Relaxed surfaces of USiAl3 (Cmmm)

Miller indices refer to the conventional cell with roughly a = 4.2 Å, b = 20.2 Å, c = 4.2 Å. A slab's termination, or an adsorbate's site, needn't be the most stable one. Unless it was free, the lattice is the bulk crystal's, which may come from another functional.

A (010) slab (12 Al, 4 Si and 4 U atoms), relaxed in RPBE:
20
Lattice="6.0173 0 0 -0.0377 6.0171 0 0 0 23.7362" pbc="T T F"
Al 1.492 1.501 7.779
Al 4.5 1.501 7.774
Al 1.473 4.51 7.774
Al 4.482 4.51 7.779
Al 2.987 3.005 9.805
Al 5.976 6.014 9.805
U 5.995 3.005 9.95
U 2.968 6.014 9.95
Si 1.492 1.501 11.868
Si 4.5 1.501 11.868
Si 1.473 4.51 11.868
Si 4.482 4.51 11.868
U 5.995 3.005 13.786
U 2.968 6.014 13.786
Al 2.987 3.005 13.931
Al 5.976 6.014 13.931
Al 1.491 1.501 15.957
Al 4.5 1.501 15.962
Al 1.473 4.51 15.962
Al 4.481 4.509 15.957

A (010) slab with Cl added as an adsorbate (12 Al, 1 Cl, 4 Si and 4 U atoms), relaxed in RPBE with the first 12 atoms held:
21
Lattice="6.0173 0 0 -0.0377 6.0171 0 0 0 23.7362" pbc="T T F"
Al 1.492 1.501 6.529
Al 4.5 1.501 6.524
Al 1.473 4.51 6.524
Al 4.482 4.51 6.529
Al 2.987 3.005 8.555
Al 5.976 6.014 8.555
U 5.995 3.005 8.7
U 2.968 6.014 8.7
Si 1.492 1.501 10.618
Si 4.5 1.501 10.618
Si 1.473 4.51 10.618
Si 4.482 4.51 10.618
Al 2.995 3.005 12.478
U 2.96 6.013 12.519
U 5.998 3.006 12.558
Al 5.972 6.015 12.871
Al 4.306 1.641 14.636
Al 4.289 4.372 14.632
Al 1.555 1.585 14.784
Al 1.536 4.428 14.789
Cl 0.947 6.009 16.564

A (010) slab with Cl added as an adsorbate (12 Al, 1 Cl, 4 Si and 4 U atoms), relaxed in RPBE with the first 12 atoms held:
21
Lattice="6.0173 0 0 -0.0377 6.0171 0 0 0 23.7362" pbc="T T F"
Al 1.492 1.501 6.529
Al 4.5 1.501 6.524
Al 1.473 4.51 6.524
Al 4.482 4.51 6.529
Al 2.987 3.005 8.555
Al 5.976 6.014 8.555
U 5.995 3.005 8.7
U 2.968 6.014 8.7
Si 1.492 1.501 10.618
Si 4.5 1.501 10.618
Si 1.473 4.51 10.618
Si 4.482 4.51 10.618
Al 2.987 3.005 12.481
U 5.995 3.005 12.538
U 2.968 6.014 12.538
Al 5.976 6.014 12.81
Al 1.588 1.598 14.698
Al 4.392 1.609 14.699
Al 1.58 4.403 14.7
Al 4.385 4.413 14.699
Cl 5.979 6.007 16.43

A (010) slab with Cl added as an adsorbate (12 Al, 1 Cl, 4 Si and 4 U atoms), relaxed in RPBE with the first 12 atoms held:
21
Lattice="6.0173 0 0 -0.0377 6.0171 0 0 0 23.7362" pbc="T T F"
Al 1.492 1.501 6.529
Al 4.5 1.501 6.524
Al 1.473 4.51 6.524
Al 4.482 4.51 6.529
Al 2.987 3.005 8.555
Al 5.976 6.014 8.555
U 5.995 3.005 8.7
U 2.968 6.014 8.7
Si 1.492 1.501 10.618
Si 4.5 1.501 10.618
Si 1.473 4.51 10.618
Si 4.482 4.51 10.618
U 3.009 0 12.535
U 5.992 3.002 12.533
Al 2.986 3.007 12.694
Al 5.978 6.013 12.683
Al 1.486 1.497 14.626
Al 4.488 4.517 14.626
Al 1.467 4.514 14.692
Al 4.498 1.498 14.86
Cl 4.478 1.545 17.048

A (010) slab with OH added as an adsorbate (12 Al, 1 H, 1 O, 4 Si and 4 U atoms), relaxed in RPBE with the first 12 atoms held:
22
Lattice="6.0173 0 0 -0.0377 6.0171 0 0 0 23.7362" pbc="T T F"
Al 1.492 1.501 6.529
Al 4.5 1.501 6.524
Al 1.473 4.51 6.524
Al 4.482 4.51 6.529
Al 2.987 3.005 8.555
Al 5.976 6.014 8.555
U 5.995 3.005 8.7
U 2.968 6.014 8.7
Si 1.492 1.501 10.618
Si 4.5 1.501 10.618
Si 1.473 4.51 10.618
Si 4.482 4.51 10.618
U -0.011 3.006 12.495
Al 5.966 6.015 12.507
U 2.963 6.013 12.58
Al 2.999 3.004 12.801
Al 4.703 1.374 14.641
Al 4.684 4.635 14.637
Al 1.475 1.493 14.816
Al 1.459 4.513 14.819
O 1.728 3.005 16.042
H 2.546 3.009 16.572
